Relaxed structures: bilayer MoZnTeO6

The layers stand free in vacuum.

One layer alone (2 Mo, 12 O, 2 Te and 2 Zn atoms), relaxed in r2SCAN+rVV10:
18
Lattice="5.0027 0 0 0 5.253 0 0 0 32.4" pbc="T T F"
O 0.766 1.497 16.844
O 4.237 3.756 16.844
Mo 0 2.626 17.866
Te 2.501 0 18.435
O 3.672 1.695 18.776
O 1.331 3.558 18.776
O 1.379 0.912 19.673
O 3.623 4.341 19.673
Zn 2.501 2.626 20.394
Zn 0 0 20.833
O 3.88 1.716 21.554
O 1.123 3.537 21.554
O 1.168 0.931 22.451
O 3.834 4.322 22.451
Te 0 2.626 22.793
Mo 2.501 0 23.36
O 3.265 1.13 24.383
O 1.738 4.123 24.383
